Relaxed surfaces of Ga2S3 (R-3m)

Miller indices refer to the conventional cell with roughly a = 3.5 Å, c = 26.1 Å. A slab's termination, or an adsorbate's site, needn't be the most stable one. Unless it was free, the lattice is the bulk crystal's, which may come from another functional.

A (0001) slab (4 Ga and 6 S atoms), relaxed in r2SCAN+rVV10 with the first 4 atoms held:
10
Lattice="3.4972 0 0 -1.7486 3.0287 0 0 0 28.0771" pbc="T T F"
Ga 0 0 11.452
S 1.749 1.01 12.582
S 0 2.019 15.496
Ga 0 0 16.625
S 0 0 6.906
Ga 1.749 1.01 8.053
S 0 2.019 9.751
S 1.749 1.01 18.326
Ga 0 2.019 20.024
S 0 0 21.171

A (10-11) slab (24 Ga and 36 S atoms), relaxed in r2SCAN+rVV10 with the first 30 atoms held:
60
Lattice="6.9945 0 0 -1.7486 8.5851 0 0 0 31.986" pbc="T T F"
Ga 1.749 2.258 11.786
Ga 5.246 2.258 11.786
S 0 6.392 12.313
S 3.497 6.392 12.313
S 0 0.712 12.985
S 3.497 0.712 12.985
S 1.749 3.617 13.658
S 5.246 3.617 13.658
Ga 0 7.751 14.185
Ga 3.497 7.751 14.185
Ga 0 2.615 14.793
Ga 3.497 2.615 14.793
S 1.749 6.749 15.32
S 5.246 6.749 15.32
S 1.749 1.068 15.993
S 5.246 1.068 15.993
S 0 3.974 16.666
S 3.497 3.974 16.666
Ga 1.749 8.107 17.193
Ga 5.246 8.107 17.193
Ga 1.749 2.971 17.801
Ga 5.246 2.971 17.801
S 0 7.105 18.328
S 3.497 7.105 18.328
S 0 1.425 19.001
S 3.497 1.425 19.001
S 1.749 4.33 19.673
S 5.246 4.33 19.673
Ga 0 8.464 20.2
Ga 3.497 8.464 20.2
S 0.139 0.409 7.05
S 1.849 7.25 7.029
S 5.026 2.887 7.145
S 1.586 3.714 7.4
Ga -0.046 7.691 8.111
Ga 3.736 7.766 8.088
Ga -0.066 2.499 8.246
Ga 3.372 3.148 8.485
S 5.3 6.162 8.928
S 1.885 0.23 10.117
S 5.231 0.218 10.137
S -0.019 3.151 10.515
S 3.489 3.39 10.714
Ga 5.261 7.342 11.002
Ga 1.766 7.616 11.346
Ga 3.48 3.106 20.64
Ga -0.015 3.38 20.984
S 1.757 7.332 21.272
S 5.265 7.571 21.471
S 1.763 1.919 21.849
S 5.109 1.907 21.869
S -0.054 4.56 23.058
Ga 1.874 7.574 23.501
Ga 5.312 8.223 23.74
Ga 1.51 2.956 23.898
Ga 5.292 3.031 23.875
S 3.66 7.008 24.586
S 0.22 7.835 24.841
S -0.139 1.728 24.936
S 3.397 3.472 24.957

A (11-26) slab (28 Ga and 42 S atoms), relaxed in r2SCAN+rVV10 with the first 28 atoms held:
70
Lattice="9.4336 0 0 -2.593 11.834 0 0 0 25.2645" pbc="T T F"
Ga -0.214 2.02 10.842
S 3.873 3.949 10.759
Ga -1.51 7.937 10.842
S 2.576 9.866 10.759
Ga 5.758 0.228 11.187
Ga 4.461 6.145 11.187
S 0.375 4.216 11.27
S -0.922 10.133 11.27
S 6.841 2.532 11.823
S 5.544 8.449 11.823
S 3.873 0.849 12.376
S 2.576 6.766 12.376
Ga 7.924 4.837 12.46
Ga 6.627 10.754 12.46
Ga 4.461 3.045 12.805
Ga 3.165 8.962 12.805
S 0.375 1.116 12.888
S -0.922 7.033 12.888
S 5.544 5.349 13.441
S 4.248 11.266 13.441
S 2.576 3.665 13.994
S 1.28 9.582 13.994
Ga 7.924 1.736 14.077
Ga 6.627 7.653 14.077
Ga 3.165 5.861 14.423
Ga 1.868 11.778 14.423
S 8.512 3.932 14.506
S 7.215 9.849 14.506
S 8.456 0.983 6.3
S 6.702 7.218 6.444
S 4.92 4.121 7.15
S 4.083 9.912 7.152
S 1.028 4.434 7.305
S -0.81 10.389 7.399
Ga 0.068 2.442 7.559
Ga -1.273 8.279 7.608
Ga 7.183 0.126 7.904
Ga 5.578 6.063 7.98
S 5.195 0.871 8.968
S 7.778 3.207 8.99
S 3.582 6.8 9.001
Ga 3.661 8.99 9.032
Ga 5.316 3.131 9.061
Ga -0.117 4.985 9.125
S 0.065 7.337 9.209
S 1.558 1.609 9.305
Ga -1.502 11.24 9.32
S 5.69 11.62 9.975
S 6.624 6.032 10.125
S 4.464 7.767 15.14
S 5.398 2.179 15.29
Ga 3.157 2.558 15.945
S 2.689 0.355 15.959
S 1.589 6.461 16.056
Ga 1.771 8.813 16.139
Ga 7.427 4.808 16.233
Ga 5.772 10.667 16.203
S 8.486 1.093 16.296
S 7.506 6.998 16.264
S 3.31 10.591 16.275
Ga 5.51 7.735 17.284
Ga 6.498 1.839 17.36
Ga 2.927 5.52 17.656
Ga 1.586 11.356 17.705
S 2.465 3.409 17.866
S 0.627 9.364 17.959
S 7.005 3.887 18.113
S 6.168 9.677 18.115
S 4.386 6.58 18.821
S 5.225 0.981 18.964

A (0001) slab (6 Ga and 9 S atoms), relaxed in r2SCAN+rVV10 with the first 5 atoms held:
15
Lattice="3.4972 0 0 -1.7486 3.0287 0 0 0 36.6026" pbc="T T F"
S 0 2.019 15.496
Ga 0 0 16.625
S 1.749 1.01 18.301
Ga 0 2.019 19.978
S 0 0 21.107
S 0 0 6.672
Ga 1.749 1.01 7.819
S 0 2.019 9.518
Ga 0 0 11.215
S 1.749 1.01 12.363
S 1.749 1.01 24.24
Ga 0 2.019 25.387
S 0 0 27.084
Ga 1.749 1.01 28.783
S 0 2.019 29.931
